Crystal record: Cu3AgP4Se4 (Pm)

This crystal was derived from CuPSe (Pnma; itself a constructed crystal) by replacing 25% of the Cu by Ag in an ordered pattern.

How was it computed?
The geometry is from r2SCAN (VASP, 500 eV cutoff) under symmetry constraints. Single-point runs followed with the hybrid HSE06 (VASP). Values from PBEsol (VASP) follow a separate relaxation.

Computing times, on virtual CPUs of a shared Intel Xeon server
Method | k-points | One run
r2SCAN (VASP) | 3×9×6 | not given
r2SCAN (GPAW) | 3×9×6 | 5.2 min on 8 CPUs
PBEsol (VASP) | 3×9×6 | not given
r2SCAN-L (VASP) | 3×9×6 | not given
HSEsol (VASP) | 2×5×3 | not given
HSE06 (VASP) | 4×10×6 | not given
One run is the wall time to compute the 12-atom cell from scratch, at fixed geometry with those k-points, plus any analysis of its bands, orbitals and charges, which differs between methods. HSE06 (VASP) takes its exact exchange from every second k-point along each axis.

The formation energy's elemental references include orthorhombic P. HSE06 tends to make a metal's bands too wide and its moments too large, so a GGA is often nearer to measurement. The density of states is a broadened average over interpolated bands, and can be 20% or more from the value at the Fermi level itself.

Where are the atoms?
data_Cu3AgP4Se4
_symmetry_space_group_name_H-M 'Pm'
_symmetry_Int_Tables_number 6
_cell_length_a 5.556
_cell_length_b 3.707
_cell_length_c 11.743
_cell_angle_alpha 90
_cell_angle_beta 90.8
_cell_angle_gamma 90
loop_
_atom_site_label
_atom_site_fract_x
_atom_site_fract_y
_atom_site_fract_z
P1 0.3859 0.5 0.9954
P2 0.6344 0 0.9837
P3 0.8764 0 0.493
P4 0.1292 0.5 0.5168
Ag1 0.1155 0.5 0.1494
Cu1 0.897 0 0.8441
Cu2 0.602 0 0.3555
Cu3 0.3989 0.5 0.6559
Se1 0.3273 0.5 0.3498
Se2 0.6768 0 0.6632
Se3 0.7798 0 0.1651
Se4 0.1769 0.5 0.8281

What does the calculation predict?
Method | Formation energy (eV/atom) | Volume per atom (Å³) | Density of states within 0.4 eV of E_F (states/eV per atom)
r2SCAN | −0.151 | 20.15 | 0.18
HSE06 | n/a | n/a | 0.08
PBEsol | −0.103 | 19.75 | 0.21

It has no band gap in r2SCAN, and the states at the Fermi level are mainly Se p and Cu d. It has none in HSE06 either.

What is known of its stability?
At 0 K, the machine-learned potential PET-OMat-S finds no imaginary vibration in a supercell of 48 atoms. Its r2SCAN energy of mixing from CuPSe and AgPSe in the Pnma structure is +11 meV/atom.